Relaxed structures from a DFT study of the Cu adatom on Al-terminated C2/m CuAl(11-1)

They can include metastable forms and reference structures, such as a clean host or a free molecule. Learned potentials proposed many of the starting structures, and made any amorphous part.

A slab (Al39Cu43), relaxed in r2SCAN with the first 30 atoms held:
82
Lattice="11.3421 6.1904 0 -7.6274 6.1904 0 0 0 23" pbc="T T F"
Cu -5.742 4.736 6.5
Cu 0.581 4.736 6.5
Cu 6.905 4.736 6.5
Al 0.105 0.126 6.562
Cu -1.677 1.706 6.624
Cu -3.709 3.221 6.562
Cu 2.614 3.221 6.562
Al -1.2 6.316 6.562
Al 5.123 6.316 6.562
Cu -2.981 7.896 6.624
Cu 3.342 7.896 6.624
Cu 1.31 9.411 6.562
Al -3.763 5.586 7.631
Al 2.561 5.586 7.631
Al 8.884 5.586 7.631
Cu -1.63 4.09 7.739
Cu 4.694 4.09 7.739
Cu 3.389 10.28 7.739
Al 0.588 2.634 7.898
Al -0.717 8.824 7.898
Al 5.607 8.824 7.898
Al 3.333 2.197 8.723
Al 2.029 8.388 8.723
Al 8.352 8.388 8.723
Cu -0.773 0.741 8.881
Cu -2.077 6.932 8.881
Cu 4.246 6.932 8.881
Al -6.267 5.436 8.989
Al 0.056 5.436 8.989
Al 6.38 5.436 8.989
Cu -0.736 3.099 9.955
Cu 5.596 3.098 9.95
Al 3.801 4.684 10.022
Cu 4.289 9.288 9.958
Cu 1.295 1.585 10.077
Al -2.497 4.692 10.064
Cu -4.277 6.284 10.109
Cu 2.034 6.287 10.128
Cu 8.376 6.28 10.095
Cu -0.008 7.77 10.058
Cu 6.314 7.78 10.089
Al 2.524 10.873 10.051
Cu -2.975 2.475 11.235
Cu 3.364 2.477 11.219
Al 1.231 3.911 11.161
Cu 2.056 8.669 11.231
Al -0.05 10.079 11.175
Al 6.264 10.121 11.167
Al -0.762 0.974 11.384
Al -2.043 7.2 11.431
Al 4.246 7.156 11.363
Al -5.522 6.745 12.214
Al 7.121 6.656 12.177
Al 0.721 6.782 12.219
Cu 2.959 5.239 12.332
Al 5.098 3.751 12.357
Cu 9.29 5.214 12.357
Cu -3.345 5.273 12.364
Al -1.267 3.724 12.476
Al 3.745 9.891 12.495
Cu 5.527 8.368 13.184
Cu 0.404 2.136 13.313
Cu 3.025 7.561 13.484
Cu 9.345 7.575 13.484
Cu -0.941 8.367 13.538
Cu -5.602 4.658 13.59
Cu 0.726 4.668 13.581
Cu -3.289 7.604 13.582
Cu 7.016 4.644 13.672
Al 2.587 3.071 13.764
Al -3.638 3.153 13.859
Al 4.986 6.097 13.946
Al 1.337 9.283 13.856
Al -1.358 5.964 14.039
Al 3.646 12.158 13.985
Cu -5.541 6.986 14.604
Cu 0.873 6.951 14.619
Cu 7.166 7.051 14.563
Cu 4.702 3.805 14.735
Al 2.699 5.424 15.019
Al -3.726 5.53 15.042
Al 8.935 5.531 15.01

A slab (Al39Cu43), relaxed in r2SCAN with the first 30 atoms held:
82
Lattice="11.3421 6.1904 0 -7.6274 6.1904 0 0 0 23" pbc="T T F"
Cu -5.742 4.736 6.5
Cu 0.581 4.736 6.5
Cu 6.905 4.736 6.5
Al 0.105 0.126 6.562
Cu -1.677 1.706 6.624
Cu -3.709 3.221 6.562
Cu 2.614 3.221 6.562
Al -1.2 6.316 6.562
Al 5.123 6.316 6.562
Cu -2.981 7.896 6.624
Cu 3.342 7.896 6.624
Cu 1.31 9.411 6.562
Al -3.763 5.586 7.631
Al 2.561 5.586 7.631
Al 8.884 5.586 7.631
Cu -1.63 4.09 7.739
Cu 4.694 4.09 7.739
Cu 3.389 10.28 7.739
Al 0.588 2.634 7.898
Al -0.717 8.824 7.898
Al 5.607 8.824 7.898
Al 3.333 2.197 8.723
Al 2.029 8.388 8.723
Al 8.352 8.388 8.723
Cu -0.773 0.741 8.881
Cu -2.077 6.932 8.881
Cu 4.246 6.932 8.881
Al -6.267 5.436 8.989
Al 0.056 5.436 8.989
Al 6.38 5.436 8.989
Cu 4.295 9.288 9.941
Cu -0.724 3.095 9.966
Cu 5.58 3.099 9.96
Al -2.495 4.686 10.048
Al 2.475 10.865 9.996
Cu 1.302 1.596 10.066
Al 3.826 4.696 10.08
Cu -4.276 6.284 10.11
Cu 2.047 6.285 10.115
Cu 8.352 6.29 10.121
Cu -0.009 7.773 10.077
Cu 6.315 7.765 10.053
Cu -2.944 2.472 11.219
Cu 3.342 2.47 11.249
Al 1.247 3.928 11.182
Cu 2.066 8.658 11.22
Al -0.087 10.089 11.174
Al 6.297 10.068 11.162
Al -0.754 0.953 11.363
Al -2.066 7.172 11.392
Al 4.29 7.216 11.459
Al -5.579 6.663 12.186
Al 0.796 6.748 12.224
Al 7.037 6.804 12.227
Cu 9.252 5.228 12.309
Al 3.806 9.988 12.287
Cu -3.362 5.235 12.357
Cu 2.976 5.292 12.383
Al -1.276 3.734 12.477
Al 5.042 3.736 12.506
Cu 0.461 2.188 13.235
Cu -0.912 8.34 13.332
Cu -3.328 7.578 13.491
Cu 9.365 7.602 13.456
Cu 0.709 4.661 13.598
Cu 7.062 4.682 13.604
Cu 3.049 7.656 13.637
Cu 5.375 8.389 13.621
Cu 3.677 12.192 13.553
Cu -5.6 4.636 13.665
Al 1.285 9.28 13.748
Al -3.666 3.105 13.841
Al 2.646 3.131 13.862
Al -1.38 5.982 13.997
Al 4.979 5.978 14.074
Cu -5.565 7.006 14.564
Cu 0.783 7 14.605
Cu 7.24 6.958 14.626
Al 9.19 5.529 14.891
Al 3.668 10.03 14.904
Al 2.593 5.523 15.033
Al -3.719 5.55 15.017

A slab (Al39Cu43), relaxed in r2SCAN with the first 30 atoms held:
82
Lattice="11.3421 6.1904 0 -7.6274 6.1904 0 0 0 23" pbc="T T F"
Cu -5.742 4.736 6.5
Cu 0.581 4.736 6.5
Cu 6.905 4.736 6.5
Al 0.105 0.126 6.562
Cu -1.677 1.706 6.624
Cu -3.709 3.221 6.562
Cu 2.614 3.221 6.562
Al -1.2 6.316 6.562
Al 5.123 6.316 6.562
Cu -2.981 7.896 6.624
Cu 3.342 7.896 6.624
Cu 1.31 9.411 6.562
Al -3.763 5.586 7.631
Al 2.561 5.586 7.631
Al 8.884 5.586 7.631
Cu -1.63 4.09 7.739
Cu 4.694 4.09 7.739
Cu 3.389 10.28 7.739
Al 0.588 2.634 7.898
Al -0.717 8.824 7.898
Al 5.607 8.824 7.898
Al 3.333 2.197 8.723
Al 2.029 8.388 8.723
Al 8.352 8.388 8.723
Cu -0.773 0.741 8.881
Cu -2.077 6.932 8.881
Cu 4.246 6.932 8.881
Al -6.267 5.436 8.989
Al 0.056 5.436 8.989
Al 6.38 5.436 8.989
Cu -0.735 3.091 9.961
Cu 5.599 3.076 9.98
Al 3.845 4.673 10.044
Cu 4.279 9.28 9.96
Cu 1.298 1.583 10.079
Al -2.501 4.679 10.052
Cu -4.289 6.274 10.101
Cu 2.076 6.274 10.054
Cu 8.383 6.308 10.1
Cu -0.008 7.757 10.093
Cu 6.307 7.788 10.094
Al 2.546 10.887 10.066
Al -0.025 10.261 10.965
Cu -2.967 2.49 11.245
Cu 3.363 2.494 11.249
Al 1.237 3.856 11.198
Al 6.248 10.106 11.184
Cu 1.979 8.69 11.29
Al -0.762 0.983 11.401
Al -2.141 7.128 11.354
Al 4.217 7.167 11.381
Al 0.913 6.495 12.137
Al -5.536 6.718 12.206
Al 7.123 6.71 12.204
Cu 3.038 5.155 12.349
Cu -3.345 5.226 12.376
Cu 9.295 5.212 12.385
Al -1.267 3.694 12.521
Cu -0.382 8.45 12.53
Al 3.748 9.886 12.492
Al 5.096 3.63 12.563
Cu 0.453 2.131 13.322
Cu 5.47 8.323 13.259
Cu -3.343 7.553 13.518
Cu 3.013 7.581 13.504
Cu 9.347 7.563 13.521
Cu -5.605 4.649 13.604
Cu 7.07 4.635 13.612
Cu 0.705 4.622 13.66
Al -3.674 3.11 13.862
Al 2.662 3.11 13.918
Al -1.355 6.061 13.942
Al 4.957 5.962 13.969
Al 3.637 12.148 14
Al 1.437 9.375 14.096
Cu 0.762 7.08 14.522
Cu -5.535 6.973 14.614
Cu 7.113 7.012 14.593
Cu -1.343 8.571 14.614
Al -3.699 5.513 15.029
Al 2.575 5.579 14.986
Al 8.923 5.586 15.088

A slab (Al39Cu43), relaxed in r2SCAN with the first 30 atoms held:
82
Lattice="11.3421 6.1904 0 -7.6274 6.1904 0 0 0 23" pbc="T T F"
Cu -5.742 4.736 6.5
Cu 0.581 4.736 6.5
Cu 6.905 4.736 6.5
Al 0.105 0.126 6.562
Cu -1.677 1.706 6.624
Cu -3.709 3.221 6.562
Cu 2.614 3.221 6.562
Al -1.2 6.316 6.562
Al 5.123 6.316 6.562
Cu -2.981 7.896 6.624
Cu 3.342 7.896 6.624
Cu 1.31 9.411 6.562
Al -3.763 5.586 7.631
Al 2.561 5.586 7.631
Al 8.884 5.586 7.631
Cu -1.63 4.09 7.739
Cu 4.694 4.09 7.739
Cu 3.389 10.28 7.739
Al 0.588 2.634 7.898
Al -0.717 8.824 7.898
Al 5.607 8.824 7.898
Al 3.333 2.197 8.723
Al 2.029 8.388 8.723
Al 8.352 8.388 8.723
Cu -0.773 0.741 8.881
Cu -2.077 6.932 8.881
Cu 4.246 6.932 8.881
Al -6.267 5.436 8.989
Al 0.056 5.436 8.989
Al 6.38 5.436 8.989
Cu -0.738 3.09 9.954
Cu 5.599 3.106 9.953
Al -2.513 4.679 10.035
Al 3.824 4.691 10.046
Cu 4.282 9.288 9.966
Cu 1.296 1.577 10.069
Cu -4.284 6.281 10.121
Cu 2.048 6.284 10.114
Cu 8.372 6.288 10.111
Cu -0.003 7.781 10.061
Cu 6.307 7.775 10.081
Al 2.527 10.884 10.062
Al 1.236 3.911 11.141
Cu -2.98 2.485 11.226
Cu 3.38 2.468 11.19
Cu 2.055 8.68 11.236
Al -0.053 10.101 11.168
Al 6.238 10.096 11.192
Al -0.744 0.996 11.417
Al -2.042 7.154 11.368
Al 4.249 7.177 11.4
Al -5.543 6.75 12.234
Al 0.768 6.742 12.186
Al 7.099 6.718 12.198
Cu -3.353 5.22 12.338
Al 5.097 3.731 12.436
Cu 9.297 5.241 12.355
Cu 2.958 5.254 12.366
Al -1.282 3.701 12.472
Al 3.736 9.909 12.521
Cu -0.864 8.342 13.307
Cu 5.454 8.346 13.302
Cu 0.38 2.163 13.414
Cu -3.283 7.549 13.447
Cu 0.692 4.681 13.545
Cu 3.014 7.564 13.536
Cu 9.316 7.572 13.503
Al 2.718 3.096 13.607
Cu -5.614 4.685 13.613
Cu 7.044 4.66 13.604
Al -3.683 3.136 13.866
Al 1.344 9.31 13.868
Al -1.383 5.981 13.973
Al 4.948 5.977 14.005
Al 3.654 12.187 14.05
Cu 0.816 6.995 14.582
Cu 7.12 7.016 14.589
Cu -5.528 7.115 14.67
Al 8.92 5.532 15.026
Al -3.74 5.576 15.01
Al 2.603 5.458 15.06
Cu 1.352 3.3 15.46

A slab (Al39Cu43), relaxed in r2SCAN with the first 30 atoms held:
82
Lattice="11.3421 6.1904 0 -7.6274 6.1904 0 0 0 23" pbc="T T F"
Cu -5.742 4.736 6.5
Cu 0.581 4.736 6.5
Cu 6.905 4.736 6.5
Al 0.105 0.126 6.562
Cu -1.677 1.706 6.624
Cu -3.709 3.221 6.562
Cu 2.614 3.221 6.562
Al -1.2 6.316 6.562
Al 5.123 6.316 6.562
Cu -2.981 7.896 6.624
Cu 3.342 7.896 6.624
Cu 1.31 9.411 6.562
Al -3.763 5.586 7.631
Al 2.561 5.586 7.631
Al 8.884 5.586 7.631
Cu -1.63 4.09 7.739
Cu 4.694 4.09 7.739
Cu 3.389 10.28 7.739
Al 0.588 2.634 7.898
Al -0.717 8.824 7.898
Al 5.607 8.824 7.898
Al 3.333 2.197 8.723
Al 2.029 8.388 8.723
Al 8.352 8.388 8.723
Cu -0.773 0.741 8.881
Cu -2.077 6.932 8.881
Cu 4.246 6.932 8.881
Al -6.267 5.436 8.989
Al 0.056 5.436 8.989
Al 6.38 5.436 8.989
Cu 5.594 3.107 9.949
Cu -0.742 3.09 9.951
Al 3.816 4.688 10.04
Cu 4.287 9.292 9.964
Al 2.513 10.875 10.048
Cu 1.292 1.584 10.067
Al -2.504 4.682 10.055
Cu -4.274 6.281 10.113
Cu 2.039 6.288 10.117
Cu 8.368 6.286 10.107
Cu 0 7.777 10.065
Cu 6.309 7.779 10.079
Al 1.235 3.912 11.146
Cu -2.987 2.477 11.23
Cu 3.347 2.487 11.215
Cu 2.055 8.693 11.228
Al -0.081 10.075 11.202
Al 6.248 10.101 11.192
Al -0.756 0.966 11.39
Al -2.051 7.187 11.361
Al 4.245 7.178 11.393
Al -5.561 6.71 12.187
Al 7.094 6.704 12.193
Al 0.806 6.774 12.234
Cu 2.971 5.233 12.343
Cu 9.287 5.221 12.349
Cu -3.347 5.232 12.371
Al -1.256 3.63 12.46
Al 5.044 3.727 12.472
Al 3.741 9.905 12.517
Cu 0.46 2.135 13.313
Cu 5.468 8.348 13.293
Cu -3.379 7.59 13.38
Cu -0.933 8.346 13.384
Cu 0.732 4.643 13.546
Cu 2.992 7.581 13.504
Cu 9.338 7.554 13.495
Cu -5.594 4.666 13.628
Cu 7.02 4.66 13.617
Al -1.35 5.874 13.827
Al -3.656 3.119 13.877
Al 2.656 3.146 13.872
Al 1.312 9.293 13.866
Al 4.928 5.997 13.998
Al 3.656 12.178 14.017
Cu -5.492 7.012 14.593
Cu 7.124 7.006 14.585
Cu 0.691 7.008 14.664
Al 8.927 5.52 15.015
Al 2.554 5.567 15.008
Al -3.702 5.511 15.09
Cu -2.125 7.391 15.412
